Relaxed structures from a DFT study of a single Ru adatom on Ru(0001) with Ag in a quarter of its top layer

They can include metastable forms and reference structures, such as a clean host or a free molecule. Learned potentials proposed many of the starting structures, and made any amorphous part.

A clean slab (Ag4Ru60, net moment 2.3 μB), relaxed in r2SCAN+rVV10 with the first 32 atoms held:
64
Lattice="10.7864 0 0 5.3932 9.3413 0 0 0 21.9" pbc="T T F"
Ru 0 0 2
Ru 2.697 0 2
Ru 5.393 0 2
Ru 8.09 0 2
Ru 1.348 2.335 2
Ru 4.045 2.335 2
Ru 6.742 2.335 2
Ru 9.438 2.335 2
Ru 2.697 4.671 2
Ru 5.393 4.671 2
Ru 8.09 4.671 2
Ru 10.786 4.671 2
Ru 4.045 7.006 2
Ru 6.742 7.006 2
Ru 9.438 7.006 2
Ru 12.135 7.006 2
Ru 2.697 1.557 4.127
Ru 5.393 1.557 4.127
Ru 8.09 1.557 4.127
Ru 10.786 1.557 4.127
Ru 4.045 3.892 4.127
Ru 6.742 3.892 4.127
Ru 9.438 3.892 4.127
Ru 12.135 3.892 4.127
Ru 5.393 6.228 4.127
Ru 8.09 6.228 4.127
Ru 10.786 6.228 4.127
Ru 13.483 6.228 4.127
Ru 6.742 8.563 4.127
Ru 9.438 8.563 4.127
Ru 12.135 8.563 4.127
Ru 14.831 8.563 4.127
Ru 2.696 0.026 6.228
Ru 5.392 0.001 6.23
Ru 8.089 0.026 6.228
Ru 10.785 0.001 6.23
Ru 1.372 2.322 6.229
Ru 4.022 2.323 6.228
Ru 6.765 2.322 6.229
Ru 9.415 2.323 6.228
Ru 5.393 4.697 6.228
Ru 8.089 4.671 6.23
Ru 10.786 4.697 6.228
Ru 13.482 4.671 6.23
Ru 4.068 6.992 6.229
Ru 6.719 6.993 6.228
Ru 9.462 6.992 6.229
Ru 12.112 6.993 6.228
Ru 5.398 1.564 8.291
Ru 10.791 1.564 8.291
Ru 4.045 3.892 8.291
Ru 6.738 3.885 8.291
Ru 9.438 3.892 8.291
Ru 12.131 3.885 8.291
Ru 8.095 6.234 8.291
Ru 13.488 6.234 8.291
Ru 6.742 8.563 8.291
Ru 9.435 8.555 8.291
Ru 12.135 8.563 8.291
Ru 14.828 8.555 8.291
Ag 2.701 1.554 8.703
Ag 8.095 1.554 8.703
Ag 5.398 6.225 8.703
Ag 10.791 6.225 8.703

A clean slab (Ag4Ru60), relaxed in PBEsol with the first 32 atoms held:
64
Lattice="10.7644 0 0 5.3822 9.3222 0 0 0 21.8553" pbc="T T F"
Ru 1.35 2.328 1.996
Ru 4.041 2.328 1.996
Ru 6.732 2.328 1.996
Ru 9.424 2.328 1.996
Ru 2.696 4.658 1.996
Ru 5.387 4.659 1.996
Ru 8.078 4.658 1.996
Ru 10.769 4.659 1.996
Ru 4.041 6.989 1.996
Ru 6.732 6.989 1.996
Ru 9.424 6.989 1.996
Ru 12.115 6.989 1.996
Ru 5.387 9.32 1.996
Ru 8.078 9.32 1.996
Ru 10.769 9.32 1.996
Ru 13.46 9.32 1.996
Ru 2.696 1.551 4.118
Ru 5.387 1.551 4.118
Ru 8.078 1.551 4.118
Ru 10.769 1.551 4.118
Ru 4.041 3.882 4.118
Ru 6.732 3.882 4.118
Ru 9.424 3.882 4.118
Ru 12.115 3.882 4.118
Ru 5.387 6.212 4.118
Ru 8.078 6.212 4.118
Ru 10.769 6.212 4.118
Ru 13.46 6.212 4.118
Ru 6.732 8.543 4.118
Ru 9.424 8.543 4.118
Ru 12.115 8.543 4.118
Ru 14.806 8.543 4.118
Ru 2.696 0.019 6.216
Ru 8.078 0.019 6.216
Ru 1.369 2.317 6.216
Ru 4.023 2.317 6.216
Ru 6.751 2.317 6.216
Ru 9.405 2.317 6.216
Ru 2.696 4.658 6.222
Ru 5.387 4.68 6.216
Ru 8.078 4.658 6.222
Ru 10.769 4.68 6.216
Ru 4.06 6.978 6.216
Ru 6.714 6.978 6.216
Ru 9.442 6.978 6.216
Ru 12.096 6.978 6.216
Ru 5.387 9.32 6.222
Ru 10.769 9.32 6.222
Ru 5.387 1.552 8.279
Ru 10.769 1.552 8.279
Ru 4.042 3.881 8.279
Ru 6.732 3.881 8.279
Ru 9.424 3.881 8.279
Ru 12.114 3.881 8.279
Ru 8.078 6.213 8.279
Ru 13.46 6.213 8.279
Ru 6.733 8.542 8.279
Ru 9.423 8.542 8.279
Ru 12.116 8.542 8.279
Ru 14.805 8.542 8.279
Ag 2.696 1.551 8.652
Ag 8.078 1.551 8.652
Ag 5.387 6.212 8.652
Ag 10.769 6.212 8.652

A clean slab (Ag4Ru60), relaxed in RPBE with the first 32 atoms held:
64
Lattice="10.9376 0 0 5.4688 9.4723 0 0 0 22.207" pbc="T T F"
Ru 1.372 2.365 2.028
Ru 4.106 2.365 2.028
Ru 6.841 2.365 2.028
Ru 9.575 2.365 2.028
Ru 2.739 4.733 2.028
Ru 5.474 4.733 2.028
Ru 8.208 4.733 2.028
Ru 10.942 4.733 2.028
Ru 4.106 7.102 2.028
Ru 6.841 7.102 2.028
Ru 9.575 7.102 2.028
Ru 12.31 7.102 2.028
Ru 5.474 9.47 2.028
Ru 8.208 9.47 2.028
Ru 10.942 9.47 2.028
Ru 13.677 9.47 2.028
Ru 2.739 1.576 4.184
Ru 5.474 1.576 4.184
Ru 8.208 1.576 4.184
Ru 10.942 1.576 4.184
Ru 4.106 3.944 4.184
Ru 6.841 3.944 4.184
Ru 9.575 3.944 4.184
Ru 12.31 3.944 4.184
Ru 5.474 6.312 4.184
Ru 8.208 6.312 4.184
Ru 10.942 6.312 4.184
Ru 13.677 6.312 4.184
Ru 6.841 8.68 4.184
Ru 9.575 8.68 4.184
Ru 12.31 8.68 4.184
Ru 15.044 8.68 4.184
Ru 2.739 0.025 6.315
Ru 8.208 0.025 6.315
Ru 1.396 2.351 6.315
Ru 4.082 2.351 6.315
Ru 6.865 2.351 6.315
Ru 9.551 2.351 6.315
Ru 2.739 4.733 6.319
Ru 8.208 4.733 6.319
Ru 5.474 4.761 6.315
Ru 10.942 4.761 6.315
Ru 4.131 7.088 6.315
Ru 6.817 7.088 6.315
Ru 9.599 7.088 6.315
Ru 12.285 7.088 6.315
Ru 5.474 9.47 6.319
Ru 10.942 9.47 6.319
Ru 5.474 1.574 8.401
Ru 10.942 1.574 8.401
Ru 4.105 3.945 8.401
Ru 6.842 3.945 8.401
Ru 9.574 3.945 8.401
Ru 12.311 3.945 8.401
Ru 8.208 6.31 8.401
Ru 13.677 6.31 8.401
Ru 6.839 8.681 8.401
Ru 9.577 8.681 8.401
Ru 12.308 8.681 8.401
Ru 15.046 8.681 8.401
Ag 2.739 1.576 8.877
Ag 8.208 1.576 8.877
Ag 5.474 6.312 8.877
Ag 10.942 6.312 8.877
